Relaxed structures from a DFT study of these cases:
- the reaction Cu* + N2H4(g) → Cu(N2H4)* at a top Cu atom (originally bonded to 4 Cl) on CuCl2(001)
- the reaction Cu(N2H4)* + 2 Cl* → Cu vacancy + CuCl2(N2H4)(g) at a top Cu atom (originally bonded to 4 Cl) on CuCl2(001)
- the reaction Cu* + 2 Cl* → Cu vacancy + CuCl2(g) at a top Cu atom (originally bonded to 4 Cl) on CuCl2(001)
- the reaction Cu* + 2 Cl* + N2H4(g) → Cu vacancy + CuCl2(N2H4)(g) at a top Cu atom (originally bonded to 4 Cl) on CuCl2(001)
- the etch reaction CuCl2(s) + N2H4(g) → CuCl2(N2H4)(g) of bulk CuCl2 (C2/m)
- a top Cu atom (originally bonded to 4 Cl) carrying 1 N2H4 on CuCl2(001)

They can include metastable forms and reference structures, such as a clean host or a free molecule. Learned potentials proposed many of the starting structures, and made any amorphous part.

A slab (Cl60Cu30H4N2, net moment 30 μB), relaxed in r2SCAN+rVV10 with the first 30 atoms held:
96
Lattice="13.0369 0 0 -2.5868 12.7777 0 0 0 27.5" pbc="T T F"
Cl 9.778 0.508 6
Cl 6.129 1.36 6
Cl 2.48 2.212 6.001
Cl 11.868 3.064 6
Cl 8.219 3.916 6
Cl 4.57 4.767 6.001
Cl 0.921 5.619 6
Cl 10.309 6.471 6
Cl 6.66 7.323 6.001
Cl 3.011 8.175 6
Cl -0.638 9.027 6
Cl 8.75 9.879 6
Cl 5.101 10.73 6
Cl 1.452 11.582 6
Cl -2.197 12.434 6.001
Cu 4.473 0.582 7.36
Cu 0.824 1.434 7.36
Cu 10.212 2.286 7.36
Cu 6.563 3.138 7.36
Cu 2.914 3.989 7.36
Cu -0.735 4.841 7.36
Cu 8.653 5.693 7.36
Cu 5.004 6.545 7.36
Cu 1.355 7.397 7.36
Cu 10.743 8.249 7.36
Cu 7.094 9.1 7.36
Cu 3.445 9.952 7.36
Cu -0.204 10.804 7.36
Cu 9.184 11.656 7.36
Cu 5.535 12.508 7.36
Cl 12.206 0.651 8.723
Cl 8.563 1.502 8.722
Cl 4.906 2.36 8.715
Cl 1.252 3.213 8.715
Cl 10.645 4.063 8.719
Cl 7.003 4.911 8.714
Cl 3.34 5.772 8.71
Cl -0.307 6.624 8.715
Cl 9.084 7.476 8.719
Cl 5.446 8.318 8.726
Cl 1.786 9.179 8.715
Cl -1.862 10.029 8.719
Cl 7.534 10.87 8.729
Cl 3.882 11.731 8.719
Cl 0.228 12.584 8.717
Cl 4.836 0.264 11.719
Cl 1.179 1.098 11.735
Cl 7.009 2.731 11.713
Cl 3.306 3.636 11.666
Cl -0.368 4.564 11.705
Cl 8.992 5.463 11.724
Cl 5.518 6.01 11.666
Cl 1.743 7.123 11.687
Cl 11.077 8.005 11.747
Cl 3.797 9.739 11.734
Cl 0.126 10.527 11.746
Cl 10.605 1.985 11.759
Cl 5.977 12.178 11.845
Cl 9.465 11.293 11.931
Cl 7.234 8.752 12.464
Cu 7.184 4.735 12.88
Cu 3.771 5.49 12.94
Cu 5.293 2.046 13.049
Cu 1.663 2.92 13.038
Cu 12.592 0.387 13.149
Cu 8.892 1.278 13.092
Cu 11.052 3.768 13.1
Cu 0.125 6.317 13.072
Cu 9.498 7.183 13.13
Cu 2.228 8.87 13.095
Cu -1.489 9.746 13.14
Cu 4.226 11.473 13.11
Cu 0.599 12.287 13.098
Cu 7.832 10.703 13.438
Cl 4.115 7.294 14.303
Cl 3.635 1.303 14.432
Cl 0.036 2.207 14.448
Cl 5.733 3.845 14.398
Cl 2.115 4.737 14.351
Cl 11.498 5.554 14.443
Cl 0.547 8.095 14.43
Cl 7.229 0.504 14.462
Cl 9.394 3.019 14.465
Cu 6.409 8.047 14.539
Cl 2.591 10.671 14.478
Cl -1.024 11.51 14.505
Cl 7.95 6.264 14.591
Cl 10.003 8.871 14.593
Cl 8.436 12.517 14.636
Cl 6.244 10.27 15.051
H 4.925 6.097 16.449
N 6.088 7.687 16.512
H 6.498 5.757 16.711
H 5.328 8.313 16.77
N 5.744 6.383 16.982
H 6.907 8 17.031

A slab (Cl60Cu30H4N2, net moment 30 μB), relaxed in r2SCAN+rVV10 with the first 30 atoms held:
96
Lattice="13.0369 0 0 -2.5868 12.7777 0 0 0 27.5" pbc="T T F"
Cl 9.778 0.508 6
Cl 6.129 1.36 6
Cl 2.48 2.212 6.001
Cl 11.868 3.064 6
Cl 8.219 3.916 6
Cl 4.57 4.767 6.001
Cl 0.921 5.619 6
Cl 10.309 6.471 6
Cl 6.66 7.323 6.001
Cl 3.011 8.175 6
Cl -0.638 9.027 6
Cl 8.75 9.879 6
Cl 5.101 10.73 6
Cl 1.452 11.582 6
Cl -2.197 12.434 6.001
Cu 4.473 0.582 7.36
Cu 0.824 1.434 7.36
Cu 10.212 2.286 7.36
Cu 6.563 3.138 7.36
Cu 2.914 3.989 7.36
Cu -0.735 4.841 7.36
Cu 8.653 5.693 7.36
Cu 5.004 6.545 7.36
Cu 1.355 7.397 7.36
Cu 10.743 8.249 7.36
Cu 7.094 9.1 7.36
Cu 3.445 9.952 7.36
Cu -0.204 10.804 7.36
Cu 9.184 11.656 7.36
Cu 5.535 12.508 7.36
Cl 12.206 0.651 8.722
Cl 8.563 1.502 8.722
Cl 4.906 2.36 8.715
Cl 1.251 3.213 8.715
Cl 10.645 4.064 8.719
Cl 7.004 4.91 8.714
Cl 3.34 5.772 8.71
Cl -0.307 6.624 8.715
Cl 9.084 7.476 8.719
Cl 5.447 8.318 8.726
Cl 1.787 9.179 8.715
Cl -1.861 10.028 8.72
Cl 7.535 10.87 8.729
Cl 3.883 11.731 8.719
Cl 0.229 12.583 8.717
Cl 4.839 0.263 11.721
Cl 1.183 1.099 11.724
Cl 7.011 2.732 11.711
Cl 3.307 3.637 11.654
Cl -0.374 4.576 11.703
Cl 8.986 5.475 11.734
Cl 5.521 6.014 11.659
Cl 1.742 7.131 11.689
Cl 3.802 9.742 11.744
Cl 10.604 1.994 11.752
Cl 11.069 8.01 11.759
Cl 0.131 10.524 11.753
Cl 5.974 12.186 11.839
Cl 9.471 11.3 11.918
Cl 7.233 8.762 12.46
Cu 7.175 4.745 12.881
Cu 3.78 5.48 12.938
Cu 5.292 2.051 13.046
Cu 1.663 2.924 13.026
Cu 12.594 0.397 13.135
Cu 8.885 1.293 13.082
Cu 11.047 3.775 13.096
Cu 0.129 6.322 13.078
Cu 9.486 7.191 13.144
Cu 2.232 8.869 13.103
Cu -1.49 9.753 13.145
Cu 4.231 11.476 13.116
Cu 0.597 12.293 13.096
Cu 7.832 10.723 13.414
Cl 2.11 4.738 14.337
Cl 4.128 7.277 14.305
Cl 3.631 1.309 14.429
Cl 0.033 2.214 14.438
Cl 5.723 3.853 14.386
Cl 11.496 5.559 14.443
Cl 0.554 8.094 14.443
Cl 7.226 0.515 14.459
Cl 9.392 3.027 14.461
Cu 6.403 8.064 14.54
Cl 2.606 10.665 14.495
Cl -1.022 11.516 14.506
Cl 7.935 6.277 14.612
Cl 9.999 8.883 14.599
Cl 8.444 12.525 14.624
Cl 6.241 10.299 15.021
N 6.125 7.656 16.509
H 6.003 6.648 16.582
H 4.199 8.001 16.744
H 6.99 7.881 16.998
H 5.154 9.271 17.109
N 5.053 8.266 17.232
